Relaxed structures: Fm-3m NdS(100) on I4/mmm Bi2O2Se(103)

4 cells of NdS(100) on 2 of Bi2O2Se(103), with [011] along [010]; the film is strained by +4.1% and −4.2% in the plane and +0.1% along its normal. The learned potential PET-MAD placed the film on the substrate, for up to three pairs of terminations. DFT then relaxed up to 6 Å on each side of the interface, with the rest of the substrate held and the rest of the film rigid, and the same atoms of each slab alone.

The interface (32 Bi, 20 Nd, 32 O, 20 S and 16 Se atoms), relaxed in r2SCAN+rVV10:
120
Lattice="3.8845 0 0 0 16.8887 0 0 0 50.4" pbc="T T F"
O 1.914 6.685 7.351
O 3.856 15.13 7.351
Bi 1.919 4.446 7.88
Bi 3.861 12.89 7.88
Se 3.872 1.992 8.145
Se 1.93 10.436 8.145
Bi 3.804 7.522 8.184
Bi 1.862 15.966 8.184
O 3.864 5.377 8.689
O 1.922 13.822 8.689
O 1.933 4.138 10.075
O 3.875 12.583 10.075
Bi 1.938 1.848 10.478
Bi 3.88 10.293 10.478
Se 1.968 7.634 10.708
Se 0.026 16.078 10.708
Bi 3.873 4.982 11.028
Bi 1.931 13.427 11.028
O 3.877 2.798 11.496
O 1.934 11.242 11.496
O 1.942 1.405 12.86
O 0 9.85 12.86
Bi 0 7.597 13.395
Bi 1.942 16.041 13.395
Se 1.942 4.957 13.563
Se 0 13.402 13.563
Bi 0 2.318 13.73
Bi 1.942 10.763 13.73
O 0 0.065 14.266
O 1.942 8.509 14.266
O 0 7.169 15.671
O 1.942 15.614 15.671
Bi 0 4.916 16.207
Bi 1.942 13.361 16.207
Se 1.942 2.277 16.374
Se 0 10.721 16.374
Bi 1.942 8.082 16.542
Bi 0 16.527 16.542
O 1.942 5.829 17.077
O 0 14.274 17.077
O 0 4.489 18.483
O 1.942 12.933 18.483
Bi 0 2.236 19.018
Bi 1.942 10.68 19.018
Se 0 8.041 19.186
Se 1.942 16.485 19.186
Bi 1.942 5.402 19.353
Bi 0 13.846 19.353
O 1.942 3.149 19.889
O 0 11.593 19.889
O 0 1.809 21.294
O 1.942 10.253 21.294
Bi 1.942 8 21.83
Bi 0 16.444 21.83
Se 0 5.361 21.997
Se 1.942 13.805 21.997
Bi 1.942 2.721 22.165
Bi 0 11.166 22.165
O 1.942 0.469 22.7
O 0 8.913 22.7
O 1.932 7.517 24.131
O 0.019 16.044 24.135
Se 0.01 2.544 24.685
Bi 1.93 5.229 24.739
Bi 0.048 13.874 24.66
Bi 1.957 0.279 24.93
Bi 3.871 8.402 24.945
Se 1.871 11.037 25.071
O 3.876 6.159 25.485
O 1.977 14.663 25.575
O 1.932 4.897 26.983
O 0.057 13.336 26.964
Bi 0.386 10.931 27.525
Bi 2.003 14.152 27.734
Bi 1.955 2.079 27.838
Bi 0.003 5.76 27.795
Se 1.95 8.497 27.896
Se 0.034 16.848 28.118
O 1.924 12.093 28.608
O 3.876 3.908 28.962
Nd 1.944 3.862 30.499
Nd 1.948 16.674 30.637
Nd 1.952 8.245 30.911
S 0.011 10.277 30.908
S 0.006 14.489 30.891
S 0.009 6.11 30.99
Nd 1.953 12.327 30.958
S 0.006 1.802 31.156
S 1.951 3.95 33.699
S 1.951 16.6 33.705
Nd 0.009 6.067 33.84
S 1.953 8.172 33.798
Nd 0.012 10.27 33.828
S 1.953 12.39 33.831
Nd 0.008 14.501 33.82
Nd 0.009 1.829 33.896
S 0.008 1.834 36.676
Nd 1.951 3.945 36.676
S 0.008 6.056 36.676
Nd 1.951 8.167 36.676
S 0.008 10.278 36.676
Nd 1.951 12.389 36.676
S 0.008 14.501 36.676
Nd 1.951 16.612 36.676
Nd 0.009 1.839 39.627
S 1.95 3.95 39.613
Nd 0.009 6.061 39.627
S 1.95 8.172 39.613
Nd 0.009 10.283 39.627
S 1.95 12.394 39.613
Nd 0.009 14.505 39.627
S 1.95 16.617 39.613
Nd 1.951 3.951 42.447
Nd 1.951 8.173 42.447
Nd 1.951 12.395 42.447
Nd 1.951 16.617 42.447
S 0.011 1.839 42.708
S 0.011 6.062 42.708
S 0.011 10.284 42.708
S 0.011 14.506 42.708

The strained slab of Fm-3m NdS(100) alone (20 Nd and 20 S atoms), relaxed in r2SCAN+rVV10:
40
Lattice="3.8845 0 0 0 16.8887 0 0 0 25.6" pbc="T T F"
S 0.013 1.829 6.938
S 0.013 6.051 6.938
S 0.013 10.273 6.938
S 0.013 14.495 6.938
Nd 1.955 3.94 7.258
Nd 1.955 8.162 7.258
Nd 1.955 12.384 7.258
Nd 1.955 16.606 7.258
Nd 0.013 1.828 9.909
Nd 0.013 6.05 9.909
Nd 0.013 10.273 9.909
Nd 0.013 14.495 9.909
S 1.955 3.939 9.986
S 1.955 8.161 9.986
S 1.955 12.383 9.986
S 1.955 16.606 9.986
S 0.013 1.827 12.799
Nd 1.955 3.938 12.799
S 0.013 6.049 12.799
Nd 1.955 8.16 12.799
S 0.013 10.271 12.799
Nd 1.955 12.382 12.799
S 0.013 14.493 12.799
Nd 1.955 16.604 12.799
S 1.955 3.943 15.736
S 1.955 8.165 15.736
S 1.955 12.387 15.736
S 1.955 16.609 15.736
Nd 0.013 1.831 15.751
Nd 0.013 6.053 15.751
Nd 0.013 10.276 15.751
Nd 0.013 14.498 15.751
Nd 1.956 3.944 18.57
Nd 1.956 8.166 18.57
Nd 1.956 12.388 18.57
Nd 1.956 16.61 18.57
S 0.015 1.832 18.832
S 0.015 6.054 18.832
S 0.015 10.276 18.832
S 0.015 14.499 18.832
